Relaxed structures from a DFT study of As on Ge's site at the 90° Shockley partial in Ge (Fd-3m)

They can include metastable forms and reference structures, such as a clean host or a free molecule. Learned potentials proposed many of the starting structures, and made any amorphous part.

The defect in the dipole's cell (AsGe575, charge -1), relaxed in r2SCAN:
576
Lattice="19.6782 -19.7375 0.0104 21.9969 19.7375 -0.0297 0 0 16.0607" pbc="T T T"
Ge 20.502 -16.859 0.034
Ge 22.783 -16.023 0.025
Ge 15.729 -13.577 0.027
Ge 22.69 -13.567 0.017
Ge 18.048 -12.745 0.027
Ge 24.968 -12.704 0.01
Ge 11.009 -10.307 0.024
Ge 18.017 -10.276 0.017
Ge 24.935 -10.265 0.003
Ge 13.344 -9.459 0.002
Ge 20.339 -9.454 0.012
Ge 20.371 -6.99 0.009
Ge 15.73 -6.16 0.006
Ge 22.695 -6.165 0.001
Ge 29.54 -6.234 0.001
Ge 8.613 -6.146 0.014
Ge 29.543 -3.807 -0.01
Ge 8.529 -3.669 0.004
Ge 15.833 -3.689 0.004
Ge 22.802 -3.702 -0.002
Ge 3.83 -2.877 0.028
Ge 18.205 -2.878 0
Ge 18.523 -0.425 0.006
Ge 38.297 -0.444 0.034
Ge 35.506 2.806 0.04
Ge 7.675 2.916 0.001
Ge 21.154 2.873 -0.005
Ge 14.36 3.022 0.016
Ge 30.628 3.573 0.028
Ge 23.502 3.701 -0.008
Ge 37.816 3.691 0.019
Ge 16.663 3.769 -0.001
Ge 30.652 6.077 0.009
Ge 16.722 6.205 0.001
Ge 23.611 6.163 -0.007
Ge 33.002 6.921 0.003
Ge 19.026 7.013 -0.007
Ge 25.954 6.972 -0.004
Ge 25.983 9.442 -0.004
Ge 19.045 9.463 -0.003
Ge 14.456 10.262 0.014
Ge 21.351 10.284 -0.009
Ge 28.317 10.258 0.009
Ge 14.423 12.696 0.041
Ge 21.314 12.741 -0.008
Ge 28.29 12.737 -0.002
Ge 16.705 13.533 -0.011
Ge 23.62 13.564 -0.009
Ge 23.523 16.024 -0.005
Ge 18.892 16.834 0.002
Ge 31.828 -3.031 0.089
Ge 3.503 -0.414 0.097
Ge 1.137 0.413 0.055
Ge 7.955 0.448 0.079
Ge 13.925 0.644 0.275
Ge 32.405 -0.714 0.504
Ge 11.607 0.651 1.311
As 34.629 -0.544 1.823
Ge 11.044 3.003 1.844
Ge 12.197 -6.084 1.948
Ge 12.234 -3.578 1.879
Ge 28.82 -0.456 1.933
Ge 24.345 0.404 1.929
Ge 8.717 7.069 1.938
Ge 17.044 -16.861 2.048
Ge 19.337 -16.018 2.043
Ge 19.235 -13.561 2.032
Ge 26.126 -13.528 2.002
Ge 14.505 -12.802 2.035
Ge 21.536 -12.735 2.023
Ge 14.501 -10.304 2.019
Ge 21.5 -10.277 2.016
Ge 28.376 -10.247 1.978
Ge 16.839 -9.466 2.027
Ge 30.69 -9.49 1.995
Ge 9.84 -9.441 2.03
Ge 23.802 -9.442 2.013
Ge 30.678 -7.071 1.995
Ge 16.874 -6.985 2.025
Ge 23.829 -6.989 2.009
Ge 9.844 -6.93 2.017
Ge 19.218 -6.17 2.018
Ge 26.138 -6.172 1.997
Ge 5.034 -3.688 2.041
Ge 19.326 -3.702 2.018
Ge 26.231 -3.718 1.997
Ge 35.167 -2.958 1.977
Ge 21.675 -2.874 2.004
Ge 28.543 -2.919 2.017
Ge 7.356 -2.826 2.049
Ge 14.678 -2.816 1.988
Ge 21.97 -0.419 1.984
Ge 17.492 0.426 2.034
Ge 39.383 0.413 2.041
Ge 4.266 2.885 2.026
Ge 17.721 2.883 2.011
Ge 24.661 2.858 1.986
Ge 27.057 3.64 1.979
Ge 20.042 3.709 2.005
Ge 6.511 3.767 1.987
Ge 13.273 3.901 1.996
Ge 34.165 6.033 2.01
Ge 27.132 6.123 1.99
Ge 20.146 6.168 2.001
Ge 13.3 6.307 2.007
Ge 29.495 6.917 2.032
Ge 15.609 7.041 2.008
Ge 22.467 6.996 1.999
Ge 29.508 9.422 2.013
Ge 15.609 9.469 2.016
Ge 22.5 9.458 2.001
Ge 17.9 10.293 2.002
Ge 24.822 10.28 2
Ge 17.86 12.739 2.002
Ge 24.795 12.747 2.003
Ge 20.153 13.557 2.001
Ge 27.116 13.58 2.006
Ge 20.055 16.005 2.005
Ge 22.334 16.848 2.002
Ge 22.028 19.31 2.021
Ge 32.964 -6.258 2.081
Ge 32.91 -3.828 2.113
Ge 15.179 -0.384 2.084
Ge 4.678 0.434 2.103
Ge 31.724 2.733 2.097
Ge 34.184 3.506 2.051
Ge 7.091 -0.354 2.205
Ge 31.137 0.308 2.342
Ge 11.743 -0.356 3.613
Ge 11.13 -2.764 3.913
Ge 35.964 0.348 3.879
Ge 27.674 0.372 3.913
Ge 9.889 3.856 3.866
Ge 9.875 6.28 3.921
Ge 20.514 -16.854 4.049
Ge 22.792 -16.012 4.044
Ge 15.739 -13.583 4.035
Ge 22.692 -13.561 4.032
Ge 18.055 -12.746 4.038
Ge 24.979 -12.729 4.02
Ge 11.007 -10.308 4.034
Ge 18.025 -10.281 4.029
Ge 24.938 -10.285 4.015
Ge 20.344 -9.457 4.024
Ge 27.23 -9.466 3.994
Ge 13.335 -9.431 4.016
Ge 20.375 -6.997 4.02
Ge 27.232 -7.039 4.002
Ge 13.35 -6.926 3.99
Ge 29.541 -6.306 4.001
Ge 22.693 -6.165 4.015
Ge 8.682 -6.058 4.035
Ge 15.712 -6.131 4.03
Ge 29.565 -3.901 4.007
Ge 22.798 -3.709 4.008
Ge 36.322 -3.709 4.015
Ge 15.788 -3.648 4.035
Ge 8.669 -3.535 4.028
Ge 3.802 -2.886 4.04
Ge 18.182 -2.862 4.027
Ge 25.119 -2.886 3.999
Ge 25.358 -0.431 3.975
Ge 1.158 0.42 4.038
Ge 20.872 0.418 4.026
Ge 28.169 2.803 4.022
Ge 35.519 2.798 4.036
Ge 14.295 2.91 3.98
Ge 21.166 2.874 4.008
Ge 7.624 3.016 4.021
Ge 16.607 3.715 4.013
Ge 23.517 3.699 3.994
Ge 37.819 3.689 4.018
Ge 16.699 6.17 4.013
Ge 23.623 6.167 4
Ge 33.002 6.919 4.019
Ge 19.008 6.991 4.006
Ge 25.969 6.978 3.995
Ge 12.162 7.078 4.011
Ge 19.034 9.445 4.005
Ge 12.154 9.497 4.014
Ge 26.003 9.458 4.002
Ge 14.466 10.261 4.029
Ge 21.34 10.273 4.009
Ge 28.342 10.293 4.012
Ge 21.305 12.73 4.01
Ge 28.337 12.79 4.008
Ge 16.711 13.571 4.003
Ge 23.609 13.554 4.008
Ge 23.505 16.012 4.01
Ge 18.921 16.855 4.015
Ge 3.484 -0.422 4.053
Ge 18.5 -0.408 4.082
Ge 38.317 -0.431 4.063
Ge 14.037 0.447 4.064
Ge 30.617 3.559 4.127
Ge 30.65 6.068 4.069
Ge 14.448 12.687 4.055
Ge 31.796 -3.007 4.161
Ge 8.056 0.628 4.309
Ge 31.266 -0.648 4.667
Ge 10.365 0.642 5.35
Ge 28.941 -0.639 5.725
Ge 34.958 -0.421 5.949
Ge 10.925 2.984 5.874
Ge 19.233 -13.565 6.048
Ge 26.125 -13.51 6.043
Ge 14.556 -12.743 6.039
Ge 21.534 -12.739 6.042
Ge 14.527 -10.264 6.022
Ge 21.494 -10.282 6.035
Ge 28.386 -10.256 5.997
Ge 23.797 -9.455 6.023
Ge 30.686 -9.455 6.03
Ge 9.837 -9.445 6.042
Ge 16.859 -9.447 6.033
Ge 16.889 -6.977 6.027
Ge 23.816 -7.008 6.022
Ge 30.681 -7.034 6.033
Ge 9.843 -6.939 6.038
Ge 19.23 -6.166 6.026
Ge 26.121 -6.201 6.01
Ge 12.191 -6.091 6.014
Ge 26.183 -3.765 6.01
Ge 5.016 -3.71 6.037
Ge 19.339 -3.704 6.022
Ge 12.219 -3.588 5.988
Ge 28.486 -3.015 5.987
Ge 21.685 -2.873 6.017
Ge 35.181 -2.89 6.026
Ge 7.319 -2.823 6.027
Ge 21.982 -0.419 6.025
Ge 24.315 0.423 5.997
Ge 39.461 0.429 6.03
Ge 4.272 2.897 6.041
Ge 17.706 2.876 6.023
Ge 24.637 2.875 6.012
Ge 13.235 3.746 5.997
Ge 20.037 3.702 6.012
Ge 27.012 3.682 6.006
Ge 34.32 3.672 6.041
Ge 6.522 3.792 6.05
Ge 34.232 6.143 6.027
Ge 13.27 6.192 6.002
Ge 20.143 6.165 6.013
Ge 27.113 6.153 6.014
Ge 8.734 7.049 5.956
Ge 15.575 6.998 6.02
Ge 22.469 6.985 6.009
Ge 29.469 6.956 6.042
Ge 15.593 9.439 6.032
Ge 22.499 9.448 6.013
Ge 29.498 9.447 6.027
Ge 17.891 10.269 6.008
Ge 24.822 10.266 6.012
Ge 17.861 12.718 6.001
Ge 24.79 12.733 6.012
Ge 20.152 13.558 6.019
Ge 27.108 13.562 6.014
Ge 20.062 16.011 6.022
Ge 22.347 16.852 6.023
Ge 22.113 19.324 6.05
Ge 17.034 -16.859 6.062
Ge 19.333 -16.024 6.06
Ge 32.981 -6.255 6.072
Ge 32.966 -3.833 6.119
Ge 14.631 -2.814 6.069
Ge 6.809 -0.384 6.138
Ge 4.506 0.429 6.088
Ge 17.321 0.431 6.092
Ge 31.999 2.797 6.12
Ge 14.895 -0.345 6.203
Ge 32.659 0.391 6.371
Ge 10.231 -0.389 7.627
Ge 27.935 0.343 7.817
Ge 10.852 -2.802 7.921
Ge 25.512 -0.431 7.941
Ge 9.89 3.842 7.915
Ge 22.701 -13.558 8.049
Ge 24.978 -12.691 8.042
Ge 18.021 -10.269 8.047
Ge 24.949 -10.249 8.034
Ge 13.343 -9.454 8.031
Ge 20.343 -9.449 8.042
Ge 27.25 -9.431 8.005
Ge 13.376 -6.966 8.006
Ge 20.372 -6.987 8.039
Ge 27.268 -6.991 8.017
Ge 15.729 -6.158 8.036
Ge 22.696 -6.162 8.031
Ge 29.575 -6.188 8.035
Ge 8.613 -6.144 8.045
Ge 36.324 -3.784 8.006
Ge 8.529 -3.668 8.035
Ge 15.831 -3.688 8.034
Ge 22.801 -3.7 8.028
Ge 29.61 -3.743 8.034
Ge 18.202 -2.877 8.029
Ge 25.133 -2.876 8.013
Ge 18.522 -0.424 8.036
Ge 38.357 -0.426 8.019
Ge 20.855 0.421 8.013
Ge 36.046 0.381 7.957
Ge 28.212 2.809 7.972
Ge 7.675 2.916 8.033
Ge 21.152 2.874 8.024
Ge 14.36 3.022 8.045
Ge 23.5 3.703 8.021
Ge 37.83 3.708 8.046
Ge 16.662 3.769 8.028
Ge 30.651 6.086 8.036
Ge 16.722 6.206 8.028
Ge 23.61 6.165 8.023
Ge 9.867 6.264 7.965
Ge 32.998 6.939 8.027
Ge 12.165 7.039 8.004
Ge 19.025 7.017 8.02
Ge 25.953 6.973 8.024
Ge 25.983 9.443 8.025
Ge 12.159 9.46 8.008
Ge 19.043 9.468 8.021
Ge 14.459 10.259 8.042
Ge 21.351 10.283 8.022
Ge 28.316 10.261 8.036
Ge 21.316 12.739 8.026
Ge 28.289 12.739 8.028
Ge 16.719 13.519 8.01
Ge 23.622 13.564 8.025
Ge 23.526 16.023 8.029
Ge 18.898 16.841 8.024
Ge 20.516 -16.853 8.07
Ge 22.794 -16.015 8.06
Ge 15.737 -13.564 8.056
Ge 18.056 -12.737 8.055
Ge 11.006 -10.295 8.055
Ge 3.833 -2.878 8.064
Ge 1.185 0.422 8.114
Ge 7.953 0.447 8.114
Ge 35.528 2.82 8.05
Ge 30.628 3.583 8.05
Ge 14.433 12.691 8.07
Ge 31.922 -2.98 8.154
Ge 3.532 -0.413 8.152
Ge 13.926 0.644 8.305
Ge 32.492 -0.634 8.651
Ge 11.608 0.65 9.339
Ge 34.781 -0.621 9.773
Ge 12.234 -3.576 9.909
Ge 11.045 3.002 9.874
Ge 26.127 -13.528 10.034
Ge 14.5 -10.299 10.048
Ge 21.501 -10.275 10.046
Ge 28.377 -10.249 10.009
Ge 30.69 -9.494 10.024
Ge 23.804 -9.439 10.043
Ge 30.681 -7.076 10.025
Ge 23.831 -6.987 10.037
Ge 9.844 -6.927 10.049
Ge 19.216 -6.169 10.048
Ge 26.14 -6.168 10.025
Ge 12.197 -6.082 9.978
Ge 19.322 -3.701 10.047
Ge 26.232 -3.714 10.022
Ge 35.215 -3.012 10.032
Ge 21.669 -2.873 10.031
Ge 28.544 -2.909 10.049
Ge 14.678 -2.814 10.019
Ge 21.965 -0.418 10.013
Ge 28.789 -0.444 9.954
Ge 24.338 0.407 9.955
Ge 17.72 2.885 10.041
Ge 24.658 2.86 10.014
Ge 34.172 3.527 10.043
Ge 27.053 3.642 10.007
Ge 20.042 3.712 10.034
Ge 6.514 3.768 10.021
Ge 13.274 3.899 10.026
Ge 34.159 6.049 10.03
Ge 27.13 6.125 10.019
Ge 20.145 6.172 10.03
Ge 13.301 6.304 10.036
Ge 15.61 7.037 10.037
Ge 22.467 6.996 10.03
Ge 8.718 7.068 9.968
Ge 29.506 9.428 10.041
Ge 15.611 9.464 10.045
Ge 22.499 9.458 10.033
Ge 17.902 10.287 10.033
Ge 24.822 10.279 10.032
Ge 17.862 12.731 10.033
Ge 24.796 12.746 10.036
Ge 20.151 13.56 10.033
Ge 27.117 13.578 10.039
Ge 20.049 16.011 10.033
Ge 22.33 16.849 10.034
Ge 17.047 -16.856 10.074
Ge 19.341 -16.015 10.073
Ge 19.235 -13.558 10.061
Ge 14.503 -12.796 10.06
Ge 21.537 -12.733 10.053
Ge 16.838 -9.464 10.056
Ge 9.838 -9.436 10.062
Ge 16.872 -6.983 10.055
Ge 32.968 -6.281 10.113
Ge 5.035 -3.69 10.075
Ge 7.358 -2.827 10.082
Ge 15.18 -0.383 10.115
Ge 17.494 0.427 10.065
Ge 39.37 0.416 10.058
Ge 31.705 2.76 10.126
Ge 4.271 2.885 10.061
Ge 29.491 6.925 10.058
Ge 22.023 19.313 10.056
Ge 32.952 -3.86 10.162
Ge 7.1 -0.355 10.248
Ge 4.694 0.436 10.15
Ge 31.086 0.349 10.361
Ge 11.744 -0.355 11.644
Ge 11.13 -2.764 11.944
Ge 35.752 0.346 11.895
Ge 9.891 3.853 11.897
Ge 24.936 -10.287 12.045
Ge 27.228 -9.469 12.024
Ge 13.334 -9.43 12.047
Ge 20.372 -7 12.048
Ge 27.228 -7.042 12.031
Ge 13.35 -6.925 12.021
Ge 29.537 -6.311 12.028
Ge 22.69 -6.167 12.043
Ge 29.562 -3.906 12.032
Ge 22.792 -3.71 12.033
Ge 25.111 -2.885 12.022
Ge 25.348 -0.428 12.001
Ge 38.169 -0.437 12.006
Ge 27.665 0.374 11.952
Ge 35.484 2.819 12.028
Ge 14.296 2.911 12.011
Ge 21.166 2.875 12.038
Ge 16.608 3.716 12.044
Ge 23.517 3.698 12.026
Ge 37.806 3.681 12.039
Ge 16.699 6.17 12.045
Ge 23.623 6.166 12.031
Ge 9.875 6.275 11.951
Ge 32.999 6.919 12.049
Ge 19.008 6.992 12.039
Ge 25.969 6.977 12.026
Ge 12.161 7.071 12.04
Ge 19.033 9.445 12.04
Ge 12.152 9.488 12.043
Ge 26.003 9.457 12.033
Ge 21.339 10.275 12.041
Ge 28.342 10.292 12.044
Ge 21.302 12.732 12.042
Ge 28.339 12.789 12.04
Ge 16.711 13.531 12.049
Ge 23.606 13.555 12.04
Ge 23.501 16.013 12.041
Ge 18.89 16.848 12.04
Ge 20.511 -16.855 12.081
Ge 22.79 -16.013 12.075
Ge 15.725 -13.587 12.063
Ge 22.689 -13.562 12.062
Ge 18.045 -12.753 12.065
Ge 24.976 -12.731 12.051
Ge 11.007 -10.308 12.063
Ge 18.018 -10.285 12.058
Ge 20.339 -9.462 12.053
Ge 8.683 -6.058 12.068
Ge 15.712 -6.13 12.061
Ge 36.317 -3.765 12.071
Ge 15.788 -3.647 12.066
Ge 8.671 -3.536 12.061
Ge 3.799 -2.887 12.072
Ge 18.182 -2.862 12.058
Ge 3.472 -0.423 12.088
Ge 18.501 -0.407 12.113
Ge 1.136 0.418 12.077
Ge 14.039 0.448 12.094
Ge 20.873 0.419 12.058
Ge 28.16 2.808 12.052
Ge 7.628 3.013 12.054
Ge 30.641 6.083 12.096
Ge 14.465 10.243 12.06
Ge 14.444 12.662 12.088
Ge 31.793 -3.013 12.175
Ge 30.597 3.584 12.155
Ge 8.069 0.627 12.344
Ge 31.225 -0.653 12.642
Ge 10.372 0.644 13.385
Ge 28.929 -0.658 13.754
Ge 10.93 2.986 13.906
Ge 28.38 -10.264 14.026
Ge 26.112 -6.21 14.039
Ge 12.191 -6.092 14.045
Ge 26.164 -3.772 14.033
Ge 12.22 -3.588 14.019
Ge 28.463 -3.032 14.006
Ge 21.687 -2.873 14.046
Ge 34.847 -0.452 14.014
Ge 24.321 0.421 14.034
Ge 39.311 0.402 14.036
Ge 24.638 2.874 14.044
Ge 13.238 3.748 14.029
Ge 20.038 3.701 14.044
Ge 27.012 3.682 14.042
Ge 13.27 6.193 14.033
Ge 20.143 6.164 14.045
Ge 27.113 6.152 14.046
Ge 8.731 7.042 13.985
Ge 22.469 6.985 14.041
Ge 22.499 9.448 14.044
Ge 17.89 10.263 14.049
Ge 24.822 10.265 14.043
Ge 17.858 12.709 14.049
Ge 24.789 12.732 14.042
Ge 20.143 13.561 14.049
Ge 27.108 13.561 14.045
Ge 17.009 -16.867 14.087
Ge 19.315 -16.035 14.085
Ge 19.218 -13.574 14.077
Ge 26.122 -13.515 14.072
Ge 14.55 -12.749 14.071
Ge 21.523 -12.747 14.071
Ge 14.525 -10.269 14.052
Ge 21.486 -10.29 14.064
Ge 9.839 -9.451 14.074
Ge 23.79 -9.463 14.052
Ge 30.68 -9.467 14.057
Ge 16.857 -9.45 14.064
Ge 16.889 -6.98 14.057
Ge 23.808 -7.014 14.051
Ge 30.668 -7.049 14.061
Ge 9.844 -6.943 14.071
Ge 32.968 -6.275 14.095
Ge 19.23 -6.168 14.056
Ge 32.931 -3.859 14.143
Ge 5.017 -3.711 14.066
Ge 19.34 -3.705 14.052
Ge 35.143 -2.914 14.054
Ge 7.319 -2.823 14.056
Ge 14.632 -2.814 14.1
Ge 21.986 -0.42 14.057
Ge 4.507 0.429 14.114
Ge 17.322 0.432 14.123
Ge 31.972 2.806 14.133
Ge 4.271 2.896 14.071
Ge 17.706 2.876 14.054
Ge 34.306 3.651 14.072
Ge 6.521 3.789 14.079
Ge 34.228 6.13 14.055
Ge 15.576 6.996 14.054
Ge 29.469 6.957 14.078
Ge 15.592 9.436 14.068
Ge 29.498 9.446 14.06
Ge 20.051 16.018 14.05
Ge 22.334 16.852 14.051
Ge 22.017 19.318 14.052
Ge 6.811 -0.384 14.166
Ge 14.895 -0.345 14.234
Ge 32.544 0.39 14.366
Ge 10.234 -0.389 15.659
Ge 27.952 0.334 15.857
Ge 9.891 3.843 15.945
Ge 27.233 -9.454 16.034
Ge 13.376 -6.969 16.036
Ge 27.241 -7.022 16.047
Ge 36.307 -3.76 16.036
Ge 25.134 -2.878 16.046
Ge 10.852 -2.803 15.951
Ge 25.524 -0.434 15.977
Ge 35.966 0.349 16.023
Ge 20.858 0.419 16.044
Ge 28.213 2.804 16.006
Ge 9.866 6.264 15.996
Ge 12.164 7.04 16.035
Ge 12.157 9.461 16.039
